Relaxed crystal structures

BiAl2Se4 (P4/nnc), relaxed in HSEsol:
{"group": "P4/nnc", "origin": 2, "cell": {"a": 7.758, "c": 12.382}, "sites": [["Bi", "4e", 0.25, 0.25, 0.1241], ["Al", "4c", 0.25, 0.75, 0.75], ["Al", "4d", 0.25, 0.75, 0], ["Se", "16k", 0.0797, 0.5877, 0.1254]]}

Bi7Al16NbSe32 (I4), relaxed in r2SCAN:
{"group": "I4", "cell": {"a": 11.125, "c": 25.102}, "sites": [["Bi", "2a", 0, 0, 0], ["Bi", "2a", 0, 0, 0.125], ["Bi", "2a", 0, 0, 0.5008], ["Bi", "4b", 0, 0.5, 0.2494], ["Bi", "4b", 0, 0.5, 0.3746], ["Al", "8c", 0.2408, 0.2518, 0.5602], ["Al", "8c", 0.243, 0.2482, 0.6869], ["Al", "8c", 0.2481, 0.2485, 0.8117], ["Al", "8c", 0.2482, 0.2506, 0.4363], ["Nb", "2a", 0, 0, 0.6184], ["Se", "8c", 0.082, 0.2468, 0.7504], ["Se", "8c", 0.0815, 0.2572, 0.4969], ["Se", "8c", 0.0848, 0.7535, 0.874], ["Se", "8c", 0.0859, 0.7729, 0.6229], ["Se", "8c", 0.0869, 0.7526, 0.3733], ["Se", "8c", 0.0878, 0.7464, 0.1244], ["Se", "8c", 0.0902, 0.2494, 0.248], ["Se", "8c", 0.0902, 0.2526, 0.0005]]}

Bi8Al16PoSe31 (P1), relaxed in HSEsol:
{"group": "P1", "cell": {"a": 10.978, "b": 14.673, "c": 14.691, "alpha": 64.3, "beta": 67.93, "gamma": 112.05}, "sites": [["Bi", "1a", 0.25, 0.3121, 0.8121], ["Bi", "1a", 0.7573, 0.1913, 0.6824], ["Bi", "1a", 0.2547, 0.4397, 0.9348], ["Bi", "1a", 0.7536, 0.0631, 0.5601], ["Bi", "1a", 0.2546, 0.817, 0.3081], ["Bi", "1a", 0.7553, 0.6897, 0.1843], ["Bi", "1a", 0.2548, 0.9436, 0.4325], ["Bi", "1a", 0.7554, 0.5641, 0.0593], ["Al", "1a", 0.2561, 0.8783, 0.8721], ["Al", "1a", 0.7527, 0.6277, 0.6212], ["Al", "1a", 0.7498, 0.8733, 0.8752], ["Al", "1a", 0.2621, 0.6388, 0.6152], ["Al", "1a", 0.2568, 0.5074, 0.4873], ["Al", "1a", 0.7529, 0.5022, 0.4975], ["Al", "1a", 0.2571, 0.7561, 0.7455], ["Al", "1a", 0.7532, 0.7511, 0.7478], ["Al", "1a", 0.2555, 0.3784, 0.3682], ["Al", "1a", 0.7533, 0.1244, 0.1258], ["Al", "1a", 0.7536, 0.3762, 0.3736], ["Al", "1a", 0.2603, 0.1298, 0.1182], ["Al", "1a", 0.2584, 0.0038, -0.0038], ["Al", "1a", 0.7539, -0.0001, -0.0013], ["Al", "1a", 0.2568, 0.2537, 0.2445], ["Al", "1a", 0.7501, 0.2489, 0.2517], ["Po", "1a", 0.0426, 0.3808, 0.7452], ["Se", "1a", 0.9204, 0.1004, 0.7715], ["Se", "1a", 0.9182, 0.5646, 0.5606], ["Se", "1a", 0.0923, 0.9422, 0.9329], ["Se", "1a", 0.4265, 0.733, 0.3912], ["Se", "1a", 0.5838, 0.7723, 0.1016], ["Se", "1a", 0.5876, 0.5658, 0.5584], ["Se", "1a", 0.4221, 0.939, 0.9348], ["Se", "1a", 0.0905, 0.6955, 0.6826], ["Se", "1a", 0.9201, 0.815, 0.8095], ["Se", "1a", 0.9142, 0.8545, 0.52], ["Se", "1a", 0.0948, 0.6516, 0.9733], ["Se", "1a", 0.4253, 0.6959, 0.6804], ["Se", "1a", 0.5838, 0.8104, 0.8134], ["Se", "1a", 0.5926, 0.5242, 0.8483], ["Se", "1a", 0.4181, 0.9829, 0.6446], ["Se", "1a", 0.0879, 0.9013, 0.2239], ["Se", "1a", 0.9216, 0.6037, 0.2703], ["Se", "1a", 0.9168, 0.0596, 0.0648], ["Se", "1a", 0.0921, 0.4442, 0.4242], ["Se", "1a", 0.4296, 0.2303, 0.8933], ["Se", "1a", 0.5867, 0.2743, 0.6003], ["Se", "1a", 0.5914, 0.0661, 0.0592], ["Se", "1a", 0.418, 0.439, 0.4334], ["Se", "1a", 0.0901, 0.1892, 0.183], ["Se", "1a", 0.9201, 0.3145, 0.3102], ["Se", "1a", 0.9132, 0.3513, 0.025], ["Se", "1a", 0.0947, 0.1512, 0.4719], ["Se", "1a", 0.427, 0.1952, 0.1788], ["Se", "1a", 0.5849, 0.312, 0.3138], ["Se", "1a", 0.589, 0.0217, 0.3527], ["Se", "1a", 0.4189, 0.4813, 0.1415]]}

Bi7Al16TaSe32 (I4), relaxed in HSEsol:
{"group": "I4", "cell": {"a": 11.063, "c": 24.872}, "sites": [["Bi", "2a", 0, 0, 0], ["Bi", "2a", 0, 0, 0.1251], ["Bi", "2a", 0, 0, 0.501], ["Bi", "4b", 0, 0.5, 0.2499], ["Bi", "4b", 0, 0.5, 0.3748], ["Al", "8c", 0.2393, 0.2521, 0.56], ["Al", "8c", 0.2414, 0.2469, 0.6871], ["Al", "8c", 0.2472, 0.2475, 0.8117], ["Al", "8c", 0.2491, 0.2508, 0.4363], ["Ta", "2a", 0, 0, 0.6167], ["Se", "8c", 0.0802, 0.2487, 0.7506], ["Se", "8c", 0.0808, 0.2548, 0.496], ["Se", "8c", 0.0834, 0.7515, 0.8743], ["Se", "8c", 0.0848, 0.7774, 0.6225], ["Se", "8c", 0.087, 0.7496, 0.3731], ["Se", "8c", 0.0885, 0.7483, 0.1248], ["Se", "8c", 0.0897, 0.2499, 0.001], ["Se", "8c", 0.0908, 0.2526, 0.2478]]}

Bi7Al16AsSe32 (I4), relaxed in HSEsol:
{"group": "I4", "cell": {"a": 10.938, "c": 24.789}, "sites": [["Bi", "2a", 0, 0, 0], ["Bi", "2a", 0, 0, 0.1255], ["Bi", "2a", 0, 0, 0.5029], ["Bi", "4b", 0, 0.5, 0.2492], ["Bi", "4b", 0, 0.5, 0.3747], ["Al", "8c", 0.2426, 0.2466, 0.6865], ["Al", "8c", 0.2449, 0.2501, 0.5616], ["Al", "8c", 0.2484, 0.249, 0.8116], ["Al", "8c", 0.249, 0.7508, 0.4367], ["As", "2a", 0, 0, 0.6192], ["Se", "8c", 0.0796, 0.245, 0.7505], ["Se", "8c", 0.0803, 0.2555, 0.4984], ["Se", "8c", 0.0809, 0.7641, 0.6228], ["Se", "8c", 0.0834, 0.7545, 0.8746], ["Se", "8c", 0.0834, 0.7545, 0.3735], ["Se", "8c", 0.0847, 0.7451, 0.1246], ["Se", "8c", 0.086, 0.2546, 0.0004], ["Se", "8c", 0.0875, 0.2475, 0.2479]]}

Bi8Al16Se31S (P1), relaxed in HSEsol:
{"group": "P1", "cell": {"a": 10.978, "b": 14.602, "c": 14.598, "alpha": 64.12, "beta": 67.96, "gamma": 112.05}, "sites": [["Bi", "1a", 0.25, 0.3121, 0.8121], ["Bi", "1a", 0.7482, 0.1865, 0.6896], ["Bi", "1a", 0.2494, 0.4373, 0.9389], ["Bi", "1a", 0.7495, 0.0614, 0.5627], ["Bi", "1a", 0.2492, 0.8101, 0.3135], ["Bi", "1a", 0.7488, 0.6868, 0.1893], ["Bi", "1a", 0.249, 0.9355, 0.4398], ["Bi", "1a", 0.7487, 0.5611, 0.0632], ["Al", "1a", 0.2486, 0.8736, 0.8759], ["Al", "1a", 0.7497, 0.6235, 0.6267], ["Al", "1a", 0.751, 0.8754, 0.875], ["Al", "1a", 0.2491, 0.6209, 0.6267], ["Al", "1a", 0.2495, 0.498, 0.5046], ["Al", "1a", 0.7497, 0.4989, 0.501], ["Al", "1a", 0.2488, 0.7478, 0.7511], ["Al", "1a", 0.7498, 0.7494, 0.7508], ["Al", "1a", 0.2488, 0.3736, 0.3778], ["Al", "1a", 0.7493, 0.1246, 0.1252], ["Al", "1a", 0.7497, 0.3744, 0.3754], ["Al", "1a", 0.2468, 0.1231, 0.1274], ["Al", "1a", 0.2473, -0.0016, 0.0014], ["Al", "1a", 0.7492, -0.0006, 0.0008], ["Al", "1a", 0.2483, 0.2485, 0.252], ["Al", "1a", 0.7505, 0.25, 0.2496], ["S", "1a", 0.1006, 0.407, 0.7186], ["Se", "1a", 0.9202, 0.1041, 0.7715], ["Se", "1a", 0.9114, 0.5568, 0.5683], ["Se", "1a", 0.0862, 0.94, 0.934], ["Se", "1a", 0.42, 0.7286, 0.3967], ["Se", "1a", 0.5799, 0.7705, 0.104], ["Se", "1a", 0.5881, 0.5659, 0.5597], ["Se", "1a", 0.4099, 0.9319, 0.9429], ["Se", "1a", 0.0789, 0.6797, 0.6927], ["Se", "1a", 0.9204, 0.8163, 0.8091], ["Se", "1a", 0.9123, 0.8524, 0.5219], ["Se", "1a", 0.0862, 0.6448, 0.9801], ["Se", "1a", 0.4195, 0.6894, 0.6845], ["Se", "1a", 0.5802, 0.8086, 0.8171], ["Se", "1a", 0.5867, 0.52, 0.8554], ["Se", "1a", 0.4111, 0.9771, 0.6472], ["Se", "1a", 0.0784, 0.895, 0.2302], ["Se", "1a", 0.9197, 0.603, 0.2718], ["Se", "1a", 0.9117, 0.0584, 0.0671], ["Se", "1a", 0.0869, 0.4396, 0.4377], ["Se", "1a", 0.4159, 0.228, 0.8977], ["Se", "1a", 0.5791, 0.2699, 0.6044], ["Se", "1a", 0.5866, 0.0658, 0.0594], ["Se", "1a", 0.4115, 0.4317, 0.4438], ["Se", "1a", 0.0777, 0.1821, 0.1934], ["Se", "1a", 0.9202, 0.3165, 0.309], ["Se", "1a", 0.9126, 0.3535, 0.0203], ["Se", "1a", 0.086, 0.1449, 0.4811], ["Se", "1a", 0.4175, 0.1891, 0.1855], ["Se", "1a", 0.5795, 0.308, 0.3171], ["Se", "1a", 0.5878, 0.0208, 0.3539], ["Se", "1a", 0.4107, 0.4775, 0.1488]]}

Bi8Al16TeSe31 (P1), relaxed in HSEsol:
{"group": "P1", "cell": {"a": 10.979, "b": 14.662, "c": 14.672, "alpha": 64.24, "beta": 67.94, "gamma": 112.06}, "sites": [["Bi", "1a", 0.25, 0.3121, 0.8121], ["Bi", "1a", 0.7549, 0.1911, 0.684], ["Bi", "1a", 0.2524, 0.4396, 0.9353], ["Bi", "1a", 0.7519, 0.0635, 0.5606], ["Bi", "1a", 0.2521, 0.816, 0.3091], ["Bi", "1a", 0.7536, 0.69, 0.1846], ["Bi", "1a", 0.2526, 0.9424, 0.4338], ["Bi", "1a", 0.7532, 0.564, 0.0598], ["Al", "1a", 0.2539, 0.8781, 0.8725], ["Al", "1a", 0.7511, 0.6273, 0.6221], ["Al", "1a", 0.7492, 0.8743, 0.8747], ["Al", "1a", 0.257, 0.6353, 0.6183], ["Al", "1a", 0.2546, 0.5061, 0.4897], ["Al", "1a", 0.7513, 0.5019, 0.498], ["Al", "1a", 0.2541, 0.7548, 0.7467], ["Al", "1a", 0.7515, 0.7513, 0.748], ["Al", "1a", 0.2535, 0.378, 0.3695], ["Al", "1a", 0.7516, 0.1254, 0.1248], ["Al", "1a", 0.7518, 0.3764, 0.3737], ["Al", "1a", 0.2563, 0.1286, 0.1202], ["Al", "1a", 0.2555, 0.0033, -0.003], ["Al", "1a", 0.7521, 0.0007, -0.0014], ["Al", "1a", 0.254, 0.253, 0.2458], ["Al", "1a", 0.7495, 0.2499, 0.2507], ["Te", "1a", 0.0547, 0.3857, 0.7396], ["Se", "1a", 0.9197, 0.1018, 0.7709], ["Se", "1a", 0.9152, 0.563, 0.5625], ["Se", "1a", 0.0909, 0.943, 0.9323], ["Se", "1a", 0.423, 0.732, 0.3931], ["Se", "1a", 0.5822, 0.7726, 0.1017], ["Se", "1a", 0.5868, 0.5664, 0.5582], ["Se", "1a", 0.4186, 0.938, 0.9363], ["Se", "1a", 0.0859, 0.6921, 0.6856], ["Se", "1a", 0.9195, 0.8162, 0.8088], ["Se", "1a", 0.9129, 0.8547, 0.5199], ["Se", "1a", 0.092, 0.6507, 0.9748], ["Se", "1a", 0.4227, 0.6949, 0.6812], ["Se", "1a", 0.5818, 0.8103, 0.8141], ["Se", "1a", 0.5902, 0.5237, 0.8496], ["Se", "1a", 0.4158, 0.9823, 0.6448], ["Se", "1a", 0.0843, 0.9002, 0.2251], ["Se", "1a", 0.9206, 0.6042, 0.2703], ["Se", "1a", 0.9144, 0.0599, 0.0651], ["Se", "1a", 0.0903, 0.4439, 0.4261], ["Se", "1a", 0.4271, 0.2304, 0.8941], ["Se", "1a", 0.5839, 0.2738, 0.601], ["Se", "1a", 0.5891, 0.0664, 0.059], ["Se", "1a", 0.416, 0.4382, 0.4349], ["Se", "1a", 0.0862, 0.1877, 0.1853], ["Se", "1a", 0.9196, 0.3158, 0.3092], ["Se", "1a", 0.9121, 0.3527, 0.0233], ["Se", "1a", 0.0921, 0.1503, 0.4736], ["Se", "1a", 0.4242, 0.1944, 0.18], ["Se", "1a", 0.5826, 0.3115, 0.3144], ["Se", "1a", 0.588, 0.0223, 0.3523], ["Se", "1a", 0.4164, 0.4811, 0.1424]]}
